Relaxed surfaces of SrO (R-3m)

Miller indices refer to the conventional cell with roughly a = 3.6 Å, c = 45.6 Å. A slab's termination, or an adsorbate's site, needn't be the most stable one. Unless it was free, the lattice is the bulk crystal's, which may come from another functional.

A (01-12) slab (15 O and 15 Sr atoms), relaxed in RPBE with the first 18 atoms held:
30
Lattice="3.6782 0 0 0 15.5956 0 0 0 26.7633" pbc="T T F"
Sr 1.839 11.513 10.856
Sr 0 5.273 11.07
O 1.839 0.497 11.485
O 0 9.807 11.693
O 1.839 3.62 11.914
O 0 12.93 12.122
Sr 1.839 8.153 12.538
Sr 0 1.914 12.752
O 0 6.497 13.382
Sr 1.839 14.294 13.382
Sr 0 11.079 14.012
Sr 1.839 4.84 14.226
O 0 0.063 14.641
O 1.839 9.373 14.849
O 0 3.186 15.07
O 1.839 12.496 15.278
Sr 0 7.72 15.693
Sr 1.839 1.48 15.908
Sr 0 11.975 7.952
O 1.839 10.322 8.574
O 1.839 13.327 8.967
Sr 0 8.569 9.431
O 1.839 7.015 10.233
Sr 0 14.848 10.31
O 1.839 5.978 16.531
Sr 0 13.74 16.453
Sr 0 4.424 17.332
O 1.839 15.262 17.796
O 1.839 2.671 18.189
Sr 0 1.018 18.811

A (01-12) slab (15 O and 15 Sr atoms), relaxed in RPBE with the first 22 atoms held:
30
Lattice="3.6782 0 0 0 15.5956 0 0 0 26.7633" pbc="T T F"
Sr 0 11.975 6.702
O 1.839 10.322 7.324
O 1.839 13.327 7.717
Sr 0 8.569 8.181
O 1.839 7.015 8.983
Sr 0 14.848 9.06
Sr 1.839 11.513 9.606
Sr 0 5.273 9.82
O 1.839 0.497 10.235
O 0 9.807 10.443
O 1.839 3.62 10.664
O 0 12.93 10.872
Sr 1.839 8.153 11.288
Sr 0 1.914 11.502
O 0 6.497 12.132
Sr 1.839 14.294 12.132
Sr 0 11.079 12.762
Sr 1.839 4.84 12.976
O 0 0.063 13.391
O 1.839 9.373 13.599
O 0 3.186 13.82
O 1.839 12.496 14.028
Sr 0 7.797 14.424
Sr 1.839 1.477 14.54
Sr 0 13.75 15.215
O 1.839 6.008 15.258
Sr 0 4.449 16.062
O 1.839 15.269 16.481
O 1.839 2.691 16.883
Sr 0 1.059 17.481

A (01-12) slab with C added as an adsorbate (1 C, 30 O and 30 Sr atoms, net moment 3.6 μB), relaxed in RPBE with the first 44 atoms held:
61
Lattice="7.3564 0 0 0 15.5956 0 0 0 26.7633" pbc="T T F"
Sr 0 11.975 6.702
Sr 3.678 11.975 6.702
O 1.839 10.322 7.324
O 5.517 10.322 7.324
O 1.839 13.327 7.717
O 5.517 13.327 7.717
Sr 0 8.569 8.181
Sr 3.678 8.569 8.181
O 1.839 7.015 8.983
O 5.517 7.015 8.983
Sr 0 14.848 9.06
Sr 3.678 14.848 9.06
Sr 1.839 11.513 9.606
Sr 5.517 11.513 9.606
Sr 0 5.273 9.82
Sr 3.678 5.273 9.82
O 1.839 0.497 10.235
O 5.517 0.497 10.235
O 0 9.807 10.443
O 3.678 9.807 10.443
O 1.839 3.62 10.664
O 5.517 3.62 10.664
O 0 12.93 10.872
O 3.678 12.93 10.872
Sr 1.839 8.153 11.288
Sr 5.517 8.153 11.288
Sr 0 1.914 11.502
Sr 3.678 1.914 11.502
O 0 6.497 12.132
O 3.678 6.497 12.132
Sr 1.839 14.294 12.132
Sr 5.517 14.294 12.132
Sr 0 11.079 12.762
Sr 3.678 11.079 12.762
Sr 1.839 4.84 12.976
Sr 5.517 4.84 12.976
O 0 0.063 13.391
O 3.678 0.063 13.391
O 1.839 9.373 13.599
O 5.517 9.373 13.599
O 0 3.186 13.82
O 3.678 3.186 13.82
O 1.839 12.496 14.028
O 5.517 12.496 14.028
Sr 0 7.737 14.47
Sr 3.678 7.738 14.47
Sr 1.839 1.487 14.565
Sr 5.518 1.479 14.62
O 1.839 6.054 15.21
O 5.517 6.05 15.207
Sr 3.68 13.844 15.281
Sr 7.356 13.844 15.282
Sr -0.001 4.392 16.091
Sr 3.68 4.392 16.091
O 1.839 15.284 16.364
O 5.518 15.26 16.452
O 1.839 2.735 16.772
O 5.518 2.734 16.859
Sr 0.077 1.065 17.64
Sr 3.607 1.065 17.64
C 1.842 0.755 19.829

A (01-12) slab with C added as an adsorbate (1 C, 30 O and 30 Sr atoms, net moment 1.3 μB), relaxed in RPBE with the first 44 atoms held:
61
Lattice="7.3564 0 0 0 15.5956 0 0 0 26.7633" pbc="T T F"
Sr 0 11.975 6.702
Sr 3.678 11.975 6.702
O 1.839 10.322 7.324
O 5.517 10.322 7.324
O 1.839 13.327 7.717
O 5.517 13.327 7.717
Sr 0 8.569 8.181
Sr 3.678 8.569 8.181
O 1.839 7.015 8.983
O 5.517 7.015 8.983
Sr 0 14.848 9.06
Sr 3.678 14.848 9.06
Sr 1.839 11.513 9.606
Sr 5.517 11.513 9.606
Sr 0 5.273 9.82
Sr 3.678 5.273 9.82
O 1.839 0.497 10.235
O 5.517 0.497 10.235
O 0 9.807 10.443
O 3.678 9.807 10.443
O 1.839 3.62 10.664
O 5.517 3.62 10.664
O 0 12.93 10.872
O 3.678 12.93 10.872
Sr 1.839 8.153 11.288
Sr 5.517 8.153 11.288
Sr 0 1.914 11.502
Sr 3.678 1.914 11.502
O 0 6.497 12.132
O 3.678 6.497 12.132
Sr 1.839 14.294 12.132
Sr 5.517 14.294 12.132
Sr 0 11.079 12.762
Sr 3.678 11.079 12.762
Sr 1.839 4.84 12.976
Sr 5.517 4.84 12.976
O 0 0.063 13.391
O 3.678 0.063 13.391
O 1.839 9.373 13.599
O 5.517 9.373 13.599
O 0 3.186 13.82
O 3.678 3.186 13.82
O 1.839 12.496 14.028
O 5.517 12.496 14.028
Sr 1.839 1.433 14.547
Sr 5.517 1.439 14.548
Sr 3.786 7.617 14.576
Sr 7.245 7.618 14.577
C 1.84 9.599 14.879
O 1.837 5.996 15.223
O 5.515 6.007 15.282
Sr 3.686 13.739 15.253
Sr 7.349 13.739 15.253
Sr 0.013 4.314 16.091
Sr 3.665 4.315 16.092
O 1.84 15.24 16.46
O 5.518 15.232 16.463
O 1.838 2.658 16.849
O 5.516 2.653 16.844
Sr 0.001 0.982 17.539
Sr 3.68 0.984 17.539

A (01-12) slab with C added as an adsorbate (1 C, 30 O and 30 Sr atoms, net moment 1.9 μB), relaxed in RPBE with the first 44 atoms held:
61
Lattice="7.3564 0 0 0 15.5956 0 0 0 26.7633" pbc="T T F"
Sr 0 11.975 6.702
Sr 3.678 11.975 6.702
O 1.839 10.322 7.324
O 5.517 10.322 7.324
O 1.839 13.327 7.717
O 5.517 13.327 7.717
Sr 0 8.569 8.181
Sr 3.678 8.569 8.181
O 1.839 7.015 8.983
O 5.517 7.015 8.983
Sr 0 14.848 9.06
Sr 3.678 14.848 9.06
Sr 1.839 11.513 9.606
Sr 5.517 11.513 9.606
Sr 0 5.273 9.82
Sr 3.678 5.273 9.82
O 1.839 0.497 10.235
O 5.517 0.497 10.235
O 0 9.807 10.443
O 3.678 9.807 10.443
O 1.839 3.62 10.664
O 5.517 3.62 10.664
O 0 12.93 10.872
O 3.678 12.93 10.872
Sr 1.839 8.153 11.288
Sr 5.517 8.153 11.288
Sr 0 1.914 11.502
Sr 3.678 1.914 11.502
O 0 6.497 12.132
O 3.678 6.497 12.132
Sr 1.839 14.294 12.132
Sr 5.517 14.294 12.132
Sr 0 11.079 12.762
Sr 3.678 11.079 12.762
Sr 1.839 4.84 12.976
Sr 5.517 4.84 12.976
O 0 0.063 13.391
O 3.678 0.063 13.391
O 1.839 9.373 13.599
O 5.517 9.373 13.599
O 0 3.186 13.82
O 3.678 3.186 13.82
O 1.839 12.496 14.028
O 5.517 12.496 14.028
Sr 3.683 7.814 14.415
Sr 7.351 7.816 14.414
Sr 5.517 1.429 14.489
Sr 1.839 1.516 14.547
Sr 0.012 13.739 15.209
Sr 3.67 13.74 15.208
O 1.84 6.016 15.276
O 5.518 5.991 15.264
Sr 0.052 4.527 16.092
Sr 3.624 4.526 16.093
O 5.516 15.386 16.45
O 1.839 15.143 16.597
O 1.838 2.607 16.798
O 5.516 2.747 16.77
Sr 0.066 0.945 17.577
Sr 3.603 0.944 17.58
C 5.514 2.999 18.078
